Relaxed structures from a DFT study of a free-standing (001) film of 6 cation layers cut from anatase (I41/amd) TiO2; 2×2 cell, with 1 × (3 O replaced by 2 N) on each face per 57 Å² cell

They can include metastable forms, forms that only their symmetry keeps from distorting, and reference structures, such as a clean host or a free molecule. Many lattices were held, and may come from another functional. Learned potentials proposed many of the starting structures, and made any amorphous part.

A film (4 N, 42 O and 24 Ti atoms), relaxed in r2SCAN+rVV10:
70
Lattice="7.5494 0 0 0 7.5494 0 0 0 27.7" pbc="T T F"
O 3.795 1.394 7.016
O 0.018 4.929 7.232
O 0.016 1.398 7.389
Ti 0.02 7.245 7.92
Ti 3.791 7.411 7.902
Ti 0.014 3.396 7.974
O 1.969 6.92 8.18
O 5.614 6.918 8.185
O 2.049 3.267 8.395
O 5.535 3.275 8.395
Ti 3.793 2.53 8.492
N 3.791 0.74 9.507
O 0.018 3.912 9.811
N 0.019 7.473 9.777
Ti 1.865 0.006 10.205
Ti 5.719 0.004 10.196
O 3.792 3.516 10.198
Ti 1.898 3.786 10.334
Ti 5.689 3.787 10.341
O 1.685 1.872 10.735
O 5.904 1.872 10.722
O 2.101 5.65 10.654
O 5.49 5.648 10.662
O 1.975 7.522 12.199
O 5.582 7.522 12.179
O 1.789 3.777 12.273
O 5.771 3.777 12.289
Ti 5.678 1.845 12.641
Ti 1.877 1.854 12.655
Ti 1.904 5.663 12.653
Ti 5.658 5.674 12.666
O 3.779 1.914 13.03
O 0.006 5.753 13.048
O 0.011 1.764 13.089
O 3.785 5.604 13.085
O 5.665 1.764 14.611
O 1.892 5.604 14.615
O 1.898 1.914 14.67
O 5.671 5.753 14.653
Ti 3.799 1.854 15.044
Ti 0.019 5.674 15.034
Ti 3.773 5.662 15.047
Ti 7.548 1.845 15.059
O 3.888 3.777 15.427
O 7.456 3.777 15.411
O 0.095 7.522 15.521
O 3.702 7.522 15.5
O 3.989 1.872 16.965
O 7.32 1.873 16.978
O 0.184 5.648 17.039
O 3.574 5.649 17.046
Ti 3.778 3.785 17.367
Ti 7.536 3.786 17.36
Ti 3.81 0.005 17.495
Ti 7.506 0.003 17.504
O 1.883 3.517 17.503
O 5.657 3.911 17.889
N 5.655 7.473 17.923
N 1.884 0.74 18.193
Ti 1.882 2.529 19.208
O 0.141 3.274 19.305
O 3.626 3.266 19.305
O 0.061 6.917 19.515
O 3.706 6.919 19.519
Ti 5.661 3.395 19.726
Ti 5.655 7.244 19.78
Ti 1.884 7.41 19.797
O 5.66 1.397 20.311
O 5.657 4.927 20.468
O 1.88 1.393 20.684

A film (4 N, 42 O and 24 Ti atoms), relaxed in r2SCAN+rVV10:
70
Lattice="7.5494 0 0 0 7.5494 0 0 0 27.6" pbc="T T F"
O 3.768 1.409 6.994
O 7.545 4.94 7.213
O 0 1.413 7.366
Ti 7.548 7.259 7.895
Ti 3.771 7.426 7.878
Ti 7.547 3.408 7.954
O 1.949 6.931 8.161
O 5.595 6.936 8.153
O 2.029 3.287 8.373
O 5.514 3.279 8.378
Ti 3.77 2.542 8.473
N 3.773 0.751 9.485
O 7.546 3.919 9.792
N 7.547 7.485 9.753
Ti 1.844 0.012 10.182
Ti 5.697 0.014 10.17
O 3.771 3.524 10.179
Ti 1.876 3.809 10.314
Ti 5.666 3.796 10.319
O 2.078 5.662 10.637
O 5.468 5.658 10.622
O 1.665 1.88 10.704
O 5.881 1.882 10.715
O 1.778 3.785 12.249
O 1.959 7.532 12.18
O 5.574 7.534 12.154
O 5.756 3.784 12.266
Ti 1.877 1.856 12.614
Ti 5.671 1.851 12.627
Ti 5.647 5.684 12.629
Ti 1.897 5.667 12.657
O 3.775 1.917 13.015
O 7.547 5.754 13.019
O 7.543 1.777 13.074
O 3.771 5.61 13.05
O 1.883 1.952 14.599
O 1.878 5.616 14.632
O 5.661 5.794 14.576
O 5.656 1.774 14.652
Ti 0.002 1.891 15.016
Ti 3.755 1.907 15.015
Ti 3.786 5.644 15.035
Ti 7.523 5.676 15.018
O 3.872 3.768 15.376
O 7.438 3.776 15.391
O 0.115 0.008 15.491
O 3.656 0.001 15.47
O 0.213 1.896 17.018
O 3.584 1.882 17.003
O 4.077 5.676 16.957
O 7.277 5.68 16.97
Ti 0.02 3.742 17.379
Ti 3.787 3.746 17.426
O 1.887 4.135 17.423
Ti 0.038 7.501 17.427
Ti 3.762 7.506 17.409
O 5.675 0.126 17.846
O 5.678 3.588 17.87
N 1.906 6.871 18.049
Ti 1.918 4.925 19.21
O 0.185 4.127 19.294
N 3.621 4.129 19.338
O 0.076 0.583 19.399
O 3.732 0.568 19.408
Ti 1.901 0.135 19.699
Ti 5.671 0.307 19.72
Ti 5.579 3.97 19.708
O 5.689 6.178 20.206
O 5.665 2.37 20.384
O 1.877 6.18 20.606

A film (4 N, 42 O and 24 Ti atoms), relaxed in r2SCAN+rVV10:
70
Lattice="7.5494 0 0 0 7.5494 0 0 0 27.6" pbc="T T F"
O 3.808 6.109 6.976
O 0.004 2.571 7.187
O 7.539 6.126 7.375
Ti 3.797 0.117 7.84
Ti 0.06 0.28 7.872
Ti 0.018 4.108 7.925
N 1.96 0.571 8.192
O 5.619 0.628 8.199
O 2.047 4.245 8.337
O 5.52 4.233 8.348
Ti 3.785 4.984 8.44
N 3.824 6.813 9.494
O 7.547 0.071 9.746
O 0.011 3.621 9.759
Ti 1.927 0.032 10.069
Ti 5.646 7.515 10.144
O 3.787 4.045 10.17
Ti 5.677 3.741 10.29
Ti 1.882 3.765 10.303
O 2.079 1.894 10.623
O 5.496 1.888 10.594
O 1.662 5.697 10.648
O 5.936 5.682 10.667
O 5.529 0.016 12.115
O 2.014 0.029 12.187
O 1.77 3.781 12.212
O 5.778 3.774 12.229
Ti 1.903 1.881 12.627
Ti 5.655 1.874 12.613
Ti 1.875 5.737 12.557
Ti 5.683 5.701 12.598
O 0.003 1.78 12.977
O 3.78 1.981 13.024
O 3.785 5.614 12.981
O 0.003 5.814 13.035
O 5.667 1.753 14.55
O 1.886 1.919 14.612
O 1.892 5.595 14.562
O 5.665 5.753 14.597
Ti 3.788 1.847 15.014
Ti 7.538 1.843 15.002
Ti 0.023 5.674 14.982
Ti 3.761 5.654 14.953
O 3.892 3.779 15.374
O 7.447 3.777 15.354
O 3.698 7.523 15.438
O 0.096 7.526 15.467
O 3.993 1.872 16.917
O 7.324 1.874 16.908
O 0.193 5.65 16.996
O 3.575 5.654 16.982
Ti 3.782 3.806 17.308
Ti 7.54 3.792 17.302
Ti 3.814 0 17.437
Ti 7.511 0.002 17.449
O 1.886 3.515 17.44
O 5.661 3.914 17.83
N 5.661 7.474 17.866
N 1.885 0.739 18.133
Ti 1.888 2.531 19.144
O 0.144 3.27 19.242
O 3.628 3.277 19.247
O 0.063 6.924 19.466
O 3.709 6.919 19.458
Ti 5.66 3.397 19.667
Ti 5.659 7.248 19.724
Ti 1.888 7.413 19.741
O 5.658 1.402 20.253
O 5.662 4.927 20.411
O 1.89 1.397 20.624

A film (4 N, 42 O and 24 Ti atoms), relaxed in r2SCAN+rVV10:
70
Lattice="7.5494 0 0 0 7.5494 0 0 0 27.6" pbc="T T F"
O 3.744 6.187 7.022
O 7.54 2.378 7.241
O 0.022 6.187 7.419
Ti 3.776 0.142 7.93
Ti 7.546 0.315 7.907
Ti 7.459 3.977 7.919
O 1.953 0.596 8.235
O 5.608 0.571 8.216
O 2.059 4.128 8.333
N 5.499 4.145 8.29
Ti 3.79 4.931 8.418
N 3.782 6.875 9.578
O 0 0.132 9.781
O 0.005 3.59 9.757
Ti 5.661 3.758 10.2
O 3.761 4.137 10.202
Ti 1.911 7.505 10.2
Ti 5.638 7.504 10.22
Ti 1.892 3.747 10.251
O 2.086 1.901 10.626
O 5.455 1.887 10.616
O 1.602 5.685 10.644
O 5.949 5.68 10.678
O 1.998 0.014 12.136
O 5.553 0.008 12.159
O 1.778 3.776 12.24
O 5.763 3.771 12.248
Ti 1.902 1.893 12.624
Ti 5.644 1.911 12.592
Ti 5.679 5.649 12.612
Ti 1.877 5.679 12.6
O 0.001 1.783 12.991
O 3.768 1.948 13.032
O 3.773 5.617 12.982
O 7.547 5.79 13.049
O 1.883 1.782 14.609
O 5.665 1.946 14.568
O 5.661 5.616 14.619
O 1.887 5.787 14.552
Ti 3.789 1.91 15.009
Ti 7.532 1.892 14.976
Ti 3.756 5.647 14.988
Ti 0.008 5.678 15.001
O 3.879 0.007 15.441
O 0.106 3.775 15.36
O 3.672 3.77 15.352
O 7.437 0.014 15.464
O 3.485 5.678 16.922
O 3.978 1.886 16.984
O 7.349 1.9 16.974
O 0.283 5.684 16.957
Ti 7.543 3.746 17.349
Ti 3.774 3.757 17.401
O 5.673 4.135 17.398
Ti 3.795 7.503 17.381
Ti 7.523 7.505 17.401
O 1.884 0.131 17.821
O 1.881 3.588 17.845
N 5.652 6.874 18.022
Ti 5.644 4.931 19.182
N 3.935 4.144 19.311
O 7.376 4.127 19.267
O 3.826 0.569 19.385
O 7.482 0.596 19.366
Ti 5.658 0.141 19.671
Ti 1.888 0.314 19.695
Ti 1.976 3.976 19.683
O 1.864 6.187 20.183
O 1.895 2.377 20.361
O 5.691 6.186 20.578

A film (4 N, 42 O and 24 Ti atoms), relaxed in r2SCAN+rVV10:
70
Lattice="7.5494 0 0 0 7.5494 0 0 0 27.6" pbc="T T F"
O 3.806 2.421 7.004
O 0.009 6.158 7.224
O 7.526 2.419 7.401
Ti 0.089 0.209 7.9
Ti 3.774 3.924 7.911
Ti 0.001 4.096 7.889
O 1.94 4.351 8.198
O 5.597 4.379 8.218
N 2.05 0.378 8.267
O 5.49 0.361 8.314
Ti 3.759 1.163 8.398
N 3.768 3.111 9.562
O 7.544 7.373 9.738
O 7.548 3.914 9.764
O 3.787 0.37 10.182
Ti 1.912 3.745 10.199
Ti 5.636 3.744 10.185
Ti 1.889 7.534 10.177
Ti 5.656 7.524 10.235
O 5.943 1.92 10.632
O 2.099 5.666 10.592
O 5.462 5.681 10.607
O 1.601 1.914 10.657
O 1.995 3.789 12.146
O 5.55 3.796 12.128
O 1.784 0.004 12.215
O 5.772 0.012 12.217
Ti 1.869 1.875 12.576
Ti 5.672 1.912 12.58
Ti 1.909 5.692 12.578
Ti 5.649 5.676 12.619
O 3.774 1.836 12.966
O 0.003 2.002 13.029
O 0.002 5.576 12.967
O 3.781 5.753 13.011
O 5.661 1.987 14.547
O 1.885 5.782 14.543
O 1.885 1.789 14.599
O 5.669 5.598 14.591
Ti 3.785 1.863 14.952
Ti 7.547 1.883 14.966
Ti 0.024 5.681 14.972
Ti 3.759 5.733 15.01
O 3.664 3.78 15.349
O 3.907 0.026 15.405
O 7.426 0.014 15.429
O 0.115 3.77 15.371
O 0.249 5.681 16.907
O 3.527 5.694 16.924
O 3.94 1.896 16.95
O 7.355 1.882 16.977
Ti 7.543 3.735 17.297
Ti 3.749 3.77 17.265
O 5.654 4.041 17.409
Ti 7.514 7.511 17.419
Ti 3.794 0.028 17.504
O 1.865 0.069 17.823
O 1.879 3.619 17.817
N 5.692 6.811 18.076
Ti 5.652 4.984 19.136
O 3.913 4.244 19.237
O 7.387 4.234 19.232
N 3.829 0.571 19.38
O 7.489 0.624 19.366
Ti 5.666 0.118 19.729
Ti 1.928 0.279 19.698
Ti 1.89 4.107 19.651
O 1.859 6.126 20.198
O 1.872 2.569 20.387
O 5.675 6.112 20.596

A film (4 N, 42 O and 24 Ti atoms), relaxed in r2SCAN+rVV10:
70
Lattice="7.5494 0 0 0 7.5494 0 0 0 27.6" pbc="T T F"
O 3.767 2.34 6.987
O 0.017 6.349 7.195
O 0.03 2.355 7.386
Ti -0.001 0.337 7.932
Ti 3.775 3.896 7.853
Ti 7.511 4.058 7.883
O 1.951 4.403 8.215
N 5.611 4.351 8.201
O 2.053 0.463 8.35
O 5.526 0.472 8.347
Ti 3.789 1.213 8.449
N 3.749 3.042 9.506
O 0.025 3.85 9.759
O 0.011 7.397 9.766
Ti 5.646 3.808 10.079
O 3.786 0.27 10.176
Ti 1.925 3.744 10.159
Ti 1.897 7.509 10.284
Ti 5.691 7.544 10.32
O 2.087 5.659 10.604
O 5.498 5.674 10.633
O 1.641 1.911 10.672
O 5.912 1.924 10.658
O 5.779 0.009 12.236
O 2.007 3.794 12.152
O 5.538 3.805 12.177
O 1.771 7.548 12.209
Ti 1.874 1.913 12.598
Ti 5.672 1.965 12.568
Ti 5.646 5.641 12.639
Ti 1.904 5.662 12.624
O 3.769 1.827 12.977
O 0.005 2.009 13.038
O 0.005 5.572 12.994
O 3.777 5.766 13.031
O 1.884 1.796 14.605
O 5.661 1.988 14.569
O 5.669 5.6 14.622
O 1.884 5.78 14.562
Ti 3.791 1.865 14.961
Ti 7.534 1.886 14.976
Ti 0.015 5.686 15.002
Ti 3.766 5.739 15.032
O 3.899 0.029 15.422
O 7.432 0.017 15.448
O 0.117 3.771 15.391
O 3.661 3.782 15.364
O 0.249 5.684 16.928
O 3.528 5.697 16.942
O 3.942 1.897 16.967
O 7.353 1.883 16.995
Ti 7.544 3.733 17.315
Ti 3.75 3.768 17.28
O 5.655 4.043 17.425
Ti 7.515 7.518 17.441
Ti 3.795 0.032 17.522
O 1.866 0.074 17.841
O 1.879 3.62 17.834
N 5.692 6.814 18.094
O 7.387 4.235 19.25
Ti 5.652 4.986 19.151
O 3.914 4.245 19.253
N 3.829 0.574 19.399
O 7.489 0.627 19.385
Ti 5.665 0.119 19.747
Ti 1.93 0.282 19.717
Ti 1.892 4.109 19.668
O 1.861 6.128 20.214
O 1.873 2.571 20.405
O 5.674 6.112 20.613
